Relaxed structures: Ti3C2As

One point defect at a time was put into Ti3C2As: C vacancy; Ti vacancy (6-fold site); As interstitial. The perfect cell has 48 atoms. Its lattice was held, and the atoms relaxed.

A neutral C vacancy in Ti3C2As (P63/mmc), 48-atom cell, relaxed in r2SCAN:
{"group": "P3m1", "cell": {"a": 6.315, "c": 16.934}, "sites": [["As", "1b", "1/3", "2/3", 0.2497], ["As", "1b", "1/3", "2/3", 0.7485], ["As", "3d", 0.329, 0.1645, 0.7496], ["As", "3d", 0.3327, 0.1663, 0.2502], ["C", "1a", 0, 0, 0.9251], ["C", "1c", "2/3", "1/3", 0.0754], ["C", "1c", "2/3", "1/3", 0.4247], ["C", "3d", 0.1656, 0.3312, 0.4259], ["C", "3d", 0.1668, 0.3336, 0.0751], ["C", "3d", 0.5003, 0.0006, 0.575], ["C", "3d", 0.5003, 0.0006, 0.925], ["Ti", "1a", 0, 0, 0.1386], ["Ti", "1a", 0, 0, 0.3624], ["Ti", "1b", "1/3", "2/3", 0.0002], ["Ti", "1b", "1/3", "2/3", 0.5003], ["Ti", "1c", "2/3", "1/3", 0.6384], ["Ti", "1c", "2/3", "1/3", 0.8618], ["Ti", "3d", 0.0001, 0.5001, 0.1388], ["Ti", "3d", 0.0018, 0.5009, 0.3603], ["Ti", "3d", 0.167, 0.334, 0.8616], ["Ti", "3d", 0.1726, 0.3452, 0.6405], ["Ti", "3d", 0.3329, 0.1665, 0.0001], ["Ti", "3d", 0.3478, 0.1739, 0.498]]}

A neutral C vacancy in Ti3C2As (P63/mmc), 48-atom cell, relaxed in PBEsol:
{"group": "P3m1", "cell": {"a": 6.225, "c": 16.999}, "sites": [["As", "1b", "1/3", "2/3", 0.2496], ["As", "1b", "1/3", "2/3", 0.7488], ["As", "3d", 0.3293, 0.1647, 0.7497], ["As", "3d", 0.3329, 0.1665, 0.2501], ["C", "1a", 0, 0, 0.9257], ["C", "1c", "2/3", "1/3", 0.074], ["C", "1c", "2/3", "1/3", 0.426], ["C", "3d", 0.1657, 0.3314, 0.4272], ["C", "3d", 0.1668, 0.3336, 0.0737], ["C", "3d", 0.5002, 0.0005, 0.5744], ["C", "3d", 0.5003, 0.0006, 0.9258], ["Ti", "1a", 0, 0, 0.1372], ["Ti", "1a", 0, 0, 0.3637], ["Ti", "1b", "1/3", "2/3", 0.5007], ["Ti", "1b", "1/3", "2/3", 0.9997], ["Ti", "1c", "2/3", "1/3", 0.6377], ["Ti", "1c", "2/3", "1/3", 0.8627], ["Ti", "3d", 0.0003, 0.5001, 0.1371], ["Ti", "3d", 0.0017, 0.5009, 0.362], ["Ti", "3d", 0.1672, 0.3344, 0.8623], ["Ti", "3d", 0.1719, 0.3437, 0.6396], ["Ti", "3d", 0.3327, 0.1663, 0.9997], ["Ti", "3d", 0.3463, 0.1731, 0.4984]]}

A neutral Ti vacancy (6-fold site) in Ti3C2As (P63/mmc), 48-atom cell, relaxed in r2SCAN:
{"group": "P-3m1", "cell": {"a": 6.315, "c": 16.934}, "sites": [["As", "2c", 0, 0, 0.2487], ["As", "6i", 0.0071, 0.5035, 0.2505], ["C", "2d", "1/3", "2/3", 0.0728], ["C", "2d", "1/3", "2/3", 0.4252], ["C", "6i", 0.167, 0.334, 0.575], ["C", "6i", 0.1737, 0.3474, 0.9214], ["Ti", "1b", 0, 0, 0.5], ["Ti", "2d", "1/3", "2/3", 0.6393], ["Ti", "2d", "1/3", "2/3", 0.8587], ["Ti", "3e", 0, 0.5, 0], ["Ti", "3f", 0, 0.5, 0.5], ["Ti", "6i", 0.1629, 0.3257, 0.1347], ["Ti", "6i", 0.1665, 0.3331, 0.3619]]}

A neutral Ti vacancy (6-fold site) in Ti3C2As (P63/mmc), 48-atom cell, relaxed in PBEsol:
{"group": "P-3m1", "cell": {"a": 6.225, "c": 16.999}, "sites": [["As", "2c", 0, 0, 0.249], ["As", "6i", 0.0051, 0.5026, 0.2501], ["C", "2d", "1/3", "2/3", 0.0721], ["C", "2d", "1/3", "2/3", 0.4261], ["C", "6i", 0.167, 0.3339, 0.5739], ["C", "6i", 0.1725, 0.345, 0.9231], ["Ti", "1b", 0, 0, 0.5], ["Ti", "2d", "1/3", "2/3", 0.6377], ["Ti", "2d", "1/3", "2/3", 0.8602], ["Ti", "3e", 0, 0.5, 0], ["Ti", "3f", 0, 0.5, 0.5], ["Ti", "6i", 0.1633, 0.3267, 0.1339], ["Ti", "6i", 0.1665, 0.333, 0.3632]]}

A neutral As interstitial in Ti3C2As (P63/mmc), 48-atom cell, relaxed in r2SCAN:
{"group": "P-6", "cell": {"a": 6.315, "c": 16.934}, "sites": [["As", "1a", 0, 0, 0], ["As", "1e", "2/3", "1/3", 0], ["As", "1f", "2/3", "1/3", 0.5], ["As", "3j", 0.1206, 0.6957, 0], ["As", "3k", 0.1668, 0.8331, 0.5], ["C", "2g", 0, 0, 0.1835], ["C", "2h", "1/3", "2/3", 0.3302], ["C", "6l", 0.3332, 0.1664, 0.3303], ["C", "6l", 0.5024, 0.0049, 0.1826], ["Ti", "2g", 0, 0, 0.3929], ["Ti", "2h", "1/3", "2/3", 0.1259], ["Ti", "2i", "2/3", "1/3", 0.2564], ["Ti", "6l", 0.0002, 0.5001, 0.3925], ["Ti", "6l", 0.1652, 0.331, 0.2564], ["Ti", "6l", 0.3341, 0.1698, 0.1197]]}

A neutral As interstitial in Ti3C2As (P63/mmc), 48-atom cell, relaxed in PBEsol:
{"group": "P-6", "cell": {"a": 6.225, "c": 16.999}, "sites": [["As", "1a", 0, 0, 0], ["As", "1e", "2/3", "1/3", 0], ["As", "1f", "2/3", "1/3", 0.5], ["As", "3j", 0.1123, 0.6833, 0], ["As", "3k", 0.1666, 0.8332, 0.5], ["C", "2g", 0, 0, 0.1832], ["C", "2h", "1/3", "2/3", 0.3285], ["C", "6l", 0.3332, 0.1665, 0.3286], ["C", "6l", 0.5019, 0.4973, 0.1826], ["Ti", "2g", 0, 0, 0.3909], ["Ti", "2h", "1/3", "2/3", 0.1253], ["Ti", "2i", "2/3", "1/3", 0.2556], ["Ti", "6l", 0.0002, 0.5, 0.3907], ["Ti", "6l", 0.1656, 0.3315, 0.2555], ["Ti", "6l", 0.3334, 0.1678, 0.1196]]}
